Relaxed structures from a DFT study of Mg on Zn's site at the coherent twin boundary on (111) in ZnTe (F-43m)

They can include metastable forms and reference structures, such as a clean host or a free molecule. Learned potentials proposed many of the starting structures, and made any amorphous part.

A guest at one site (MgTe120Zn119), relaxed in r2SCAN:
240
Lattice="12.9704 -7.4884 0 0 14.9769 0 0 0 35.3345" pbc="T T T"
Te 6.481 -3.742 2.626
Te 10.793 -3.736 2.608
Te 0 0 2.625
Te 4.322 0 2.625
Te 8.643 0.003 2.626
Te 2.161 3.743 2.625
Te 10.813 3.746 2.626
Te 6.5 3.753 2.607
Te -0.001 7.484 2.626
Te 4.324 7.484 2.626
Te 8.651 7.491 2.626
Te 2.162 11.214 2.607
Zn 8.643 -4.99 3.507
Zn 12.951 -4.982 3.483
Zn 6.483 -1.247 3.513
Zn 10.804 -1.246 3.507
Zn 4.342 2.507 3.482
Zn 8.651 2.498 3.508
Zn 2.162 6.238 3.513
Zn 6.489 6.243 3.507
Zn 10.81 6.241 3.513
Zn 0 9.98 3.507
Zn 4.323 9.979 3.508
Zn 2.161 13.707 3.482
Te 12.883 -4.942 6.123
Te 4.41 2.546 6.122
Te 2.161 13.629 6.122
Te 6.48 -1.245 6.161
Te 10.791 -1.235 6.155
Te 8.666 2.504 6.155
Te 12.967 2.475 6.155
Te 2.161 6.235 6.161
Te 10.813 6.243 6.161
Te 6.502 6.253 6.155
Te 4.326 9.964 6.155
Te 8.627 9.993 6.155
Zn 8.641 -2.493 7.049
Zn 12.949 -2.47 7.048
Zn 6.518 1.253 7.048
Zn 4.344 5.018 7.048
Zn 8.653 4.996 7.049
Zn 12.958 4.961 7.049
Zn 2.162 8.73 7.049
Zn 10.775 8.742 7.048
Zn 4.335 12.45 7.047
Mg 2.162 1.248 7.056
Zn 10.809 1.248 7.052
Zn 6.485 8.736 7.052
Te 10.807 -6.238 9.707
Te 8.646 -2.496 9.707
Te 12.968 -2.496 9.707
Te 6.487 1.25 9.707
Te 10.809 1.248 9.709
Te 4.326 4.993 9.707
Te 8.648 4.993 9.706
Te 2.162 8.736 9.706
Te 6.485 8.737 9.708
Te 0.001 12.479 9.707
Te 4.323 12.479 9.706
Te 2.162 1.248 9.82
Zn 8.646 -4.992 10.596
Zn 12.953 -4.982 10.625
Zn 6.484 -1.248 10.593
Zn 10.808 -1.248 10.596
Zn 4.342 2.507 10.625
Zn 8.648 2.497 10.596
Zn 2.162 6.24 10.593
Zn 6.486 6.241 10.596
Zn 10.809 6.241 10.593
Zn 0 9.983 10.596
Zn 4.323 9.984 10.596
Zn 2.162 13.708 10.625
Te 8.645 -4.99 13.242
Te 6.484 -1.247 13.239
Te 10.807 -1.247 13.241
Te 8.649 2.498 13.242
Te 2.162 6.239 13.239
Te 6.488 6.241 13.242
Te 10.81 6.241 13.239
Te 0.001 9.982 13.242
Te 4.323 9.982 13.241
Te 12.96 -4.986 13.265
Te 4.334 2.502 13.265
Te 2.162 13.717 13.265
Zn 6.483 -3.743 14.123
Zn 10.799 -3.739 14.136
Zn -0.001 -0.001 14.129
Zn 4.325 -0.001 14.129
Zn 8.646 0.002 14.123
Zn 2.162 3.746 14.129
Zn 10.811 3.745 14.123
Zn 6.495 3.75 14.136
Zn 0 7.486 14.123
Zn 4.324 7.486 14.123
Zn 8.649 7.49 14.123
Zn 2.162 11.222 14.136
Te 6.485 -3.744 16.77
Te 10.805 -3.742 16.78
Te 0 0 16.776
Te 4.325 0 16.775
Te 8.647 0.001 16.77
Te 2.162 3.746 16.775
Te 6.49 3.747 16.78
Te 10.81 3.745 16.77
Te 0 7.488 16.77
Te 4.324 7.488 16.77
Te 8.648 7.489 16.77
Te 2.162 11.228 16.78
Zn 10.808 -6.24 17.656
Zn 4.324 -2.497 17.656
Zn 8.643 -2.493 17.657
Zn 2.162 1.248 17.655
Zn 6.487 1.249 17.656
Zn 10.809 1.248 17.652
Zn 0 4.993 17.656
Zn 4.325 4.993 17.656
Zn 8.652 4.995 17.657
Zn 2.162 8.732 17.657
Zn 6.486 8.737 17.652
Zn 0 12.48 17.656
Te 10.809 -6.24 20.302
Te 4.324 -2.497 20.302
Te 8.646 -2.495 20.302
Te 2.162 1.248 20.301
Te 6.486 1.248 20.302
Te 10.809 1.248 20.299
Te 0 4.993 20.302
Te 4.324 4.993 20.302
Te 8.649 4.993 20.303
Te 2.162 8.735 20.303
Te 6.486 8.737 20.299
Te 0 12.48 20.302
Zn 8.647 -4.992 21.182
Zn 2.162 -1.248 21.182
Zn 6.485 -1.247 21.184
Zn 10.808 -1.247 21.182
Zn 0 2.496 21.182
Zn 4.324 2.496 21.182
Zn 8.648 2.497 21.182
Zn 2.162 6.239 21.184
Zn 6.486 6.241 21.182
Zn 10.81 6.241 21.184
Zn 0 9.984 21.182
Zn 4.324 9.984 21.182
Te 8.647 -4.992 23.828
Te 2.162 -1.248 23.828
Te 6.485 -1.248 23.83
Te 10.809 -1.248 23.828
Te 0 2.496 23.828
Te 4.324 2.496 23.828
Te 8.648 2.496 23.828
Te 2.162 6.24 23.83
Te 6.486 6.241 23.828
Te 10.81 6.241 23.83
Te 0.001 9.984 23.828
Te 4.324 9.984 23.828
Zn 6.485 -3.745 24.715
Zn 10.809 -3.744 24.715
Zn 0.001 0 24.715
Zn 4.323 0 24.715
Zn 8.648 0 24.715
Zn 2.162 3.743 24.715
Zn 6.486 3.744 24.715
Zn 10.809 3.744 24.715
Zn 0 7.488 24.715
Zn 4.324 7.488 24.715
Zn 8.647 7.489 24.715
Zn 2.162 11.232 24.715
Te 6.486 -3.745 27.371
Te 10.809 -3.744 27.371
Te 0.001 0 27.371
Te 4.323 0 27.371
Te 8.648 0 27.371
Te 2.162 3.743 27.371
Te 6.486 3.744 27.371
Te 10.809 3.744 27.371
Te 0 7.488 27.371
Te 4.324 7.488 27.371
Te 8.647 7.489 27.371
Te 2.162 11.232 27.371
Zn 8.647 -4.992 28.257
Zn 2.162 -1.248 28.257
Zn 6.485 -1.248 28.254
Zn 10.809 -1.248 28.257
Zn 0.001 2.496 28.257
Zn 4.324 2.496 28.257
Zn 8.648 2.496 28.257
Zn 2.162 6.24 28.254
Zn 6.486 6.24 28.257
Zn 10.81 6.241 28.254
Zn 0 9.984 28.257
Zn 4.324 9.984 28.257
Te 8.647 -4.993 30.902
Te 2.162 -1.248 30.901
Te 6.484 -1.248 30.898
Te 10.809 -1.248 30.902
Te 0 2.496 30.902
Te 4.323 2.496 30.901
Te 8.648 2.496 30.902
Te 2.162 6.238 30.898
Te 6.486 6.24 30.902
Te 10.81 6.241 30.898
Te 0 9.984 30.902
Te 4.324 9.984 30.902
Zn 10.809 -6.241 31.782
Zn 4.324 -2.496 31.782
Zn 8.645 -2.495 31.779
Zn 2.162 1.248 31.784
Zn 6.485 1.248 31.782
Zn 10.809 1.248 31.785
Zn 0 4.992 31.782
Zn 4.323 4.992 31.782
Zn 8.65 4.993 31.779
Zn 2.162 8.733 31.779
Zn 6.485 8.736 31.785
Zn 0 12.481 31.782
Te 10.809 -6.24 34.428
Te 4.322 -2.496 34.428
Te 8.64 -2.493 34.425
Te 2.162 1.248 34.431
Te 6.484 1.248 34.428
Te 10.809 1.248 34.432
Te 0 4.991 34.428
Te 4.324 4.991 34.428
Te 8.653 4.996 34.425
Te 2.162 8.728 34.425
Te 6.485 8.736 34.432
Te 0.001 12.481 34.428
Zn 6.483 -3.744 35.313
Zn 10.801 -3.74 35.299
Zn 0 0 35.313
Zn 4.324 -0.001 35.313
Zn 8.645 0.002 35.313
Zn 2.162 3.744 35.313
Zn 6.492 3.748 35.299
Zn 10.811 3.745 35.313
Zn -0.001 7.486 35.313
Zn 4.324 7.486 35.313
Zn 8.649 7.49 35.313
Zn 2.162 11.224 35.299

A guest at one site (MgTe120Zn119), relaxed in r2SCAN:
240
Lattice="12.9704 -7.4884 0 0 14.9769 0 0 0 35.3345" pbc="T T T"
Te 10.806 -3.742 2.622
Te 0 0 2.625
Te 4.323 0.001 2.628
Te 8.646 0 2.625
Te 12.967 0.001 2.622
Te 2.163 3.743 2.628
Te 6.484 3.743 2.628
Te 10.811 3.747 2.622
Te 4.323 7.488 2.625
Te 8.65 7.49 2.622
Te 2.162 11.229 2.622
Te 6.484 11.229 2.622
Zn 8.647 -4.992 3.506
Zn 12.966 -4.99 3.501
Zn 6.485 -1.253 3.501
Zn 10.807 -1.247 3.509
Zn 4.323 2.496 3.52
Zn 8.651 2.499 3.501
Zn 2.158 6.242 3.501
Zn 6.489 6.242 3.501
Zn 10.81 6.241 3.509
Zn 0 9.985 3.506
Zn 4.323 9.983 3.509
Zn 2.162 13.724 3.501
Te 12.961 -4.988 6.146
Te 6.486 -1.259 6.146
Te 8.656 2.501 6.146
Te 2.153 6.246 6.146
Te 6.494 6.246 6.146
Te 2.161 13.718 6.146
Te 8.647 -4.992 6.152
Te 10.807 -1.247 6.156
Te 4.323 2.496 6.168
Te 10.81 6.241 6.156
Te 0 9.985 6.152
Te 4.323 9.983 6.156
Zn 10.806 -6.24 7.044
Zn 8.648 -2.499 7.044
Zn 12.969 -2.495 7.045
Zn 2.143 1.237 7.019
Zn 6.504 1.237 7.018
Zn 10.811 1.249 7.044
Zn 4.323 5.014 7.018
Zn 8.649 4.993 7.045
Zn 2.16 8.739 7.044
Zn 6.487 8.739 7.044
Zn -0.001 12.478 7.044
Zn 4.324 12.479 7.045
Te 4.323 -2.493 9.703
Te 8.662 -2.51 9.701
Te 2.069 1.194 9.666
Te 6.578 1.194 9.666
Te 10.829 1.242 9.702
Te 0.003 4.991 9.703
Te 8.644 4.991 9.703
Te 12.955 4.978 9.701
Te 4.324 5.099 9.666
Te 10.789 8.73 9.702
Te 2.157 8.757 9.701
Te 6.49 8.757 9.702
Zn 8.647 -4.992 10.599
Zn 12.936 -4.994 10.593
Zn 6.503 -1.277 10.593
Zn 10.813 -1.251 10.592
Mg 4.323 2.496 10.579
Zn 8.681 2.495 10.593
Zn 10.804 6.238 10.592
Zn 2.147 6.27 10.593
Zn 6.501 6.271 10.593
Zn 0 9.984 10.599
Zn 4.323 9.99 10.592
Zn 2.143 13.7 10.593
Te 8.647 -4.992 13.243
Te 12.969 -4.991 13.24
Te 6.485 -1.25 13.24
Te 10.809 -1.248 13.238
Te 8.648 2.497 13.24
Te 2.16 6.241 13.24
Te 6.487 6.241 13.24
Te 10.808 6.24 13.238
Te 0 9.985 13.243
Te 4.324 9.985 13.238
Te 2.162 13.727 13.24
Te 4.324 2.496 13.34
Zn 6.485 -3.745 14.125
Zn 10.808 -3.744 14.125
Zn 0 0 14.121
Zn 8.647 0 14.121
Zn 10.809 3.745 14.125
Zn -0.001 7.488 14.124
Zn 4.323 7.489 14.121
Zn 8.648 7.488 14.125
Zn 2.162 11.232 14.125
Zn 4.323 -0.017 14.151
Zn 2.147 3.752 14.151
Zn 6.5 3.753 14.151
Te 10.807 -3.743 16.772
Te 0.001 0 16.769
Te 4.324 -0.011 16.793
Te 8.647 0 16.769
Te 12.968 0 16.772
Te 2.152 3.75 16.792
Te 6.495 3.75 16.793
Te 10.81 3.746 16.772
Te 4.324 7.488 16.769
Te 8.649 7.489 16.772
Te 2.163 11.231 16.772
Te 6.485 11.231 16.772
Zn 10.81 -6.239 17.653
Zn 8.645 -2.496 17.653
Zn 12.962 -2.491 17.666
Zn 2.16 1.247 17.658
Zn 6.487 1.247 17.658
Zn 10.807 1.249 17.653
Zn 4.323 4.994 17.658
Zn 8.656 4.997 17.666
Zn 2.161 8.734 17.653
Zn 6.486 8.734 17.653
Zn 0.002 12.481 17.653
Zn 4.324 12.471 17.666
Te 10.81 -6.24 20.301
Te 8.646 -2.496 20.301
Te 12.967 -2.494 20.31
Te 2.161 1.247 20.305
Te 6.486 1.247 20.305
Te 10.808 1.249 20.301
Te 4.324 4.993 20.305
Te 8.651 4.994 20.31
Te 2.162 8.735 20.301
Te 6.485 8.735 20.301
Te 0.001 12.481 20.301
Te 4.324 12.476 20.31
Zn 8.647 -4.992 21.182
Zn 2.162 -1.249 21.186
Zn 6.485 -1.249 21.186
Zn 10.805 -1.246 21.187
Zn -0.001 2.496 21.186
Zn 4.323 2.496 21.184
Zn 8.648 2.496 21.186
Zn 2.161 6.241 21.186
Zn 6.486 6.241 21.186
Zn 10.813 6.242 21.187
Zn 0 9.984 21.182
Zn 4.323 9.98 21.187
Te 8.647 -4.992 23.829
Te 2.162 -1.248 23.832
Te 6.485 -1.248 23.832
Te 10.807 -1.247 23.832
Te 0 2.496 23.831
Te 4.324 2.496 23.83
Te 8.647 2.496 23.831
Te 2.162 6.241 23.831
Te 6.485 6.241 23.831
Te 10.81 6.241 23.832
Te 0 9.984 23.829
Te 4.323 9.983 23.832
Zn 6.485 -3.745 24.717
Zn 10.808 -3.744 24.717
Zn 0.001 0 24.719
Zn 4.323 0 24.717
Zn 8.646 0 24.719
Zn 2.162 3.744 24.717
Zn 6.485 3.744 24.717
Zn 10.809 3.744 24.717
Zn -0.001 7.489 24.717
Zn 4.323 7.487 24.719
Zn 8.647 7.489 24.717
Zn 2.162 11.232 24.717
Te 6.485 -3.744 27.373
Te 10.809 -3.744 27.373
Te 0 0 27.375
Te 4.324 0 27.373
Te 8.647 0 27.375
Te 2.162 3.744 27.373
Te 6.485 3.744 27.373
Te 10.809 3.744 27.373
Te 0 7.488 27.373
Te 4.324 7.488 27.375
Te 8.647 7.488 27.373
Te 2.162 11.233 27.373
Zn 8.647 -4.992 28.259
Zn 2.162 -1.248 28.259
Zn 6.485 -1.248 28.259
Zn 10.809 -1.248 28.259
Zn 0 2.497 28.259
Zn 4.324 2.496 28.26
Zn 8.647 2.497 28.259
Zn 2.162 6.24 28.259
Zn 6.486 6.24 28.259
Zn 10.809 6.24 28.259
Zn 0 9.985 28.259
Zn 4.324 9.985 28.259
Te 8.647 -4.992 30.903
Te 2.162 -1.248 30.904
Te 6.485 -1.248 30.904
Te 10.809 -1.248 30.904
Te 0 2.496 30.904
Te 4.323 2.496 30.904
Te 8.646 2.496 30.904
Te 2.162 6.24 30.904
Te 6.485 6.24 30.904
Te 10.808 6.24 30.904
Te 0 9.985 30.903
Te 4.323 9.985 30.904
Zn 10.809 -6.24 31.784
Zn 4.323 -2.496 31.785
Zn 8.647 -2.496 31.784
Zn 2.162 1.248 31.785
Zn 6.485 1.248 31.785
Zn 10.808 1.248 31.784
Zn 0 4.992 31.785
Zn 4.323 4.992 31.785
Zn 8.646 4.992 31.785
Zn 2.162 8.736 31.784
Zn 6.485 8.736 31.784
Zn 0 12.481 31.784
Te 10.809 -6.24 34.43
Te 4.323 -2.495 34.432
Te 8.646 -2.496 34.43
Te 2.162 1.248 34.432
Te 6.485 1.248 34.432
Te 10.808 1.249 34.43
Te 0.001 4.992 34.432
Te 4.323 4.992 34.432
Te 8.646 4.992 34.432
Te 2.161 8.735 34.43
Te 6.485 8.735 34.43
Te 0.001 12.481 34.43
Zn 10.808 -3.743 35.31
Zn 0 0 35.313
Zn 4.323 0.001 35.315
Zn 8.647 0 35.313
Zn 12.969 0 35.31
Zn 2.163 3.744 35.315
Zn 6.484 3.744 35.315
Zn 10.81 3.745 35.31
Zn 4.323 7.489 35.313
Zn 8.648 7.489 35.31
Zn 2.162 11.231 35.31
Zn 6.485 11.231 35.31

A guest at one site (MgTe120Zn119), relaxed in r2SCAN:
240
Lattice="12.9704 -7.4884 0 0 14.9769 0 0 0 35.3345" pbc="T T T"
Te 10.79 -3.737 2.626
Te 4.323 -0.102 2.591
Te 0.003 0.002 2.63
Te 8.644 0.002 2.63
Te 12.954 0.012 2.626
Te 2.074 3.795 2.591
Te 6.573 3.795 2.591
Te 10.827 3.752 2.626
Te 4.323 7.485 2.63
Te 8.663 7.501 2.626
Te 2.159 11.213 2.626
Te 6.488 11.213 2.626
Zn 8.647 -4.992 3.516
Zn 12.938 -4.99 3.513
Zn 6.499 -1.277 3.513
Zn 10.804 -1.245 3.515
Mg 4.324 2.496 3.512
Zn 8.68 2.499 3.513
Zn 10.814 6.243 3.515
Zn 2.143 6.267 3.513
Zn 6.504 6.267 3.513
Zn 0 9.985 3.516
Zn 4.324 9.979 3.515
Zn 2.148 13.699 3.513
Te 8.647 -4.992 6.163
Te 2.161 -1.249 6.162
Te 6.486 -1.249 6.162
Te 10.808 -1.248 6.162
Te -0.001 2.496 6.162
Te 8.648 2.496 6.162
Te 2.162 6.241 6.162
Te 6.485 6.241 6.162
Te 10.809 6.241 6.163
Te 0 9.985 6.163
Te 4.324 9.984 6.163
Te 4.324 2.496 6.268
Zn 10.808 -6.24 7.051
Zn 4.324 -2.496 7.051
Zn 8.646 -2.497 7.051
Zn 2.146 1.239 7.081
Zn 6.501 1.239 7.081
Zn 10.809 1.249 7.051
Zn 0 4.993 7.051
Zn 4.324 5.011 7.081
Zn 8.647 4.992 7.051
Zn 2.161 8.736 7.051
Zn 6.486 8.736 7.051
Zn 0.001 12.48 7.051
Te 10.807 -6.241 9.709
Te 4.323 -2.495 9.709
Te 8.648 -2.497 9.709
Te 2.153 1.243 9.731
Te 6.494 1.243 9.731
Te 10.81 1.248 9.709
Te 0.001 4.992 9.709
Te 4.324 5.002 9.731
Te 8.646 4.992 9.709
Te 2.161 8.738 9.709
Te 6.486 8.738 9.709
Te -0.001 12.48 9.709
Zn 8.647 -4.992 10.595
Zn 12.963 -4.991 10.604
Zn 6.487 -1.255 10.604
Zn 10.809 -1.248 10.595
Zn 4.323 2.496 10.596
Zn 8.654 2.498 10.604
Zn 2.157 6.245 10.604
Zn 6.49 6.245 10.604
Zn 10.808 6.24 10.595
Zn 0 9.984 10.595
Zn 4.323 9.985 10.595
Zn 2.16 13.722 10.604
Te 8.647 -4.992 13.241
Te 12.968 -4.991 13.247
Te 6.485 -1.251 13.247
Te 10.808 -1.248 13.241
Te 4.324 2.496 13.243
Te 8.65 2.498 13.247
Te 2.159 6.242 13.247
Te 6.488 6.242 13.247
Te 10.81 6.241 13.241
Te 0 9.985 13.241
Te 4.324 9.984 13.241
Te 2.162 13.726 13.247
Zn 10.806 -3.743 14.126
Zn 0 0 14.124
Zn 4.324 0 14.125
Zn 8.647 0 14.124
Zn 12.968 0.001 14.126
Zn 2.162 3.744 14.125
Zn 6.485 3.744 14.125
Zn 10.811 3.746 14.126
Zn 4.324 7.489 14.124
Zn 8.65 7.49 14.126
Zn 2.162 11.23 14.126
Zn 6.485 11.23 14.126
Te 6.485 -3.745 16.771
Te 10.808 -3.744 16.771
Te 0 0 16.771
Te 4.324 0 16.771
Te 8.647 0 16.771
Te 2.162 3.744 16.771
Te 6.486 3.744 16.771
Te 10.81 3.745 16.772
Te -0.001 7.489 16.771
Te 4.324 7.488 16.771
Te 8.648 7.489 16.771
Te 2.162 11.232 16.772
Zn 10.809 -6.24 17.653
Zn 4.324 -2.497 17.652
Zn 8.646 -2.496 17.653
Zn 2.162 1.248 17.652
Zn 6.485 1.248 17.652
Zn 10.808 1.249 17.653
Zn 0 4.993 17.652
Zn 4.324 4.992 17.652
Zn 8.648 4.993 17.652
Zn 2.162 8.736 17.653
Zn 6.485 8.736 17.653
Zn 0.001 12.481 17.653
Te 10.809 -6.24 20.299
Te 4.324 -2.496 20.298
Te 8.647 -2.496 20.299
Te 2.162 1.248 20.299
Te 6.485 1.248 20.299
Te 10.809 1.248 20.299
Te 0 4.992 20.298
Te 4.324 4.992 20.299
Te 8.647 4.992 20.298
Te 2.162 8.736 20.299
Te 6.486 8.736 20.299
Te 0.001 12.481 20.299
Zn 8.647 -4.992 21.18
Zn 2.162 -1.248 21.18
Zn 6.485 -1.248 21.18
Zn 10.809 -1.248 21.18
Zn 0 2.497 21.18
Zn 4.324 2.496 21.18
Zn 8.647 2.497 21.18
Zn 2.162 6.24 21.18
Zn 6.486 6.24 21.18
Zn 10.809 6.24 21.18
Zn 0 9.985 21.18
Zn 4.324 9.985 21.18
Te 8.647 -4.992 23.826
Te 2.163 -1.248 23.825
Te 6.485 -1.248 23.825
Te 10.809 -1.248 23.826
Te 0 2.497 23.825
Te 4.324 2.496 23.826
Te 8.647 2.497 23.825
Te 2.161 6.24 23.825
Te 6.486 6.24 23.825
Te 10.809 6.24 23.826
Te 0 9.985 23.826
Te 4.324 9.985 23.826
Zn 6.486 -3.745 24.713
Zn 10.809 -3.744 24.713
Zn 0.001 0 24.71
Zn 4.324 0 24.713
Zn 8.646 0 24.71
Zn 2.162 3.744 24.713
Zn 6.485 3.744 24.713
Zn 10.809 3.744 24.713
Zn 0 7.489 24.713
Zn 4.324 7.488 24.71
Zn 8.647 7.489 24.713
Zn 2.162 11.232 24.713
Te 6.486 -3.745 27.369
Te 10.809 -3.744 27.369
Te 0.002 0.001 27.365
Te 4.324 0 27.369
Te 8.646 0.001 27.365
Te 2.162 3.744 27.369
Te 6.485 3.744 27.369
Te 10.809 3.744 27.369
Te 0 7.489 27.369
Te 4.324 7.487 27.365
Te 8.648 7.489 27.369
Te 2.162 11.232 27.369
Zn 8.647 -4.992 28.256
Zn 2.162 -1.248 28.253
Zn 6.486 -1.248 28.253
Zn 10.806 -1.246 28.251
Zn 0 2.496 28.253
Zn 4.324 2.496 28.256
Zn 8.647 2.496 28.253
Zn 2.162 6.241 28.253
Zn 6.485 6.241 28.253
Zn 10.812 6.242 28.251
Zn 0 9.985 28.256
Zn 4.324 9.982 28.251
Te 8.647 -4.992 30.902
Te 2.163 -1.248 30.898
Te 6.484 -1.248 30.898
Te 10.802 -1.244 30.894
Te 0.001 2.497 30.898
Te 4.324 2.496 30.901
Te 8.647 2.497 30.898
Te 2.161 6.24 30.898
Te 6.486 6.24 30.898
Te 10.816 6.244 30.894
Te 0 9.985 30.902
Te 4.324 9.977 30.894
Zn 10.81 -6.239 31.782
Zn 8.645 -2.496 31.782
Zn 12.963 -2.492 31.768
Zn 2.162 1.248 31.782
Zn 6.486 1.248 31.782
Zn 10.807 1.25 31.782
Zn 4.324 4.993 31.782
Zn 8.655 4.997 31.768
Zn 2.161 8.734 31.782
Zn 6.486 8.734 31.782
Zn 0.003 12.481 31.782
Zn 4.324 12.472 31.768
Te 10.812 -6.238 34.43
Te 8.643 -2.495 34.43
Te 12.955 -2.487 34.411
Te 2.162 1.248 34.429
Te 6.485 1.248 34.429
Te 10.805 1.251 34.43
Te 4.323 4.992 34.429
Te 8.663 5.001 34.411
Te 2.161 8.732 34.43
Te 6.486 8.732 34.43
Te 0.004 12.482 34.43
Te 4.323 12.463 34.411
Zn 10.805 -3.742 35.312
Zn 0.002 0.001 35.316
Zn 4.324 -0.022 35.286
Zn 8.646 0.001 35.316
Zn 12.967 0.002 35.312
Zn 10.813 3.746 35.312
Zn 2.142 3.755 35.285
Zn 6.505 3.755 35.286
Zn 4.324 7.487 35.316
Zn 8.651 7.491 35.312
Zn 2.162 11.228 35.312
Zn 6.485 11.228 35.312
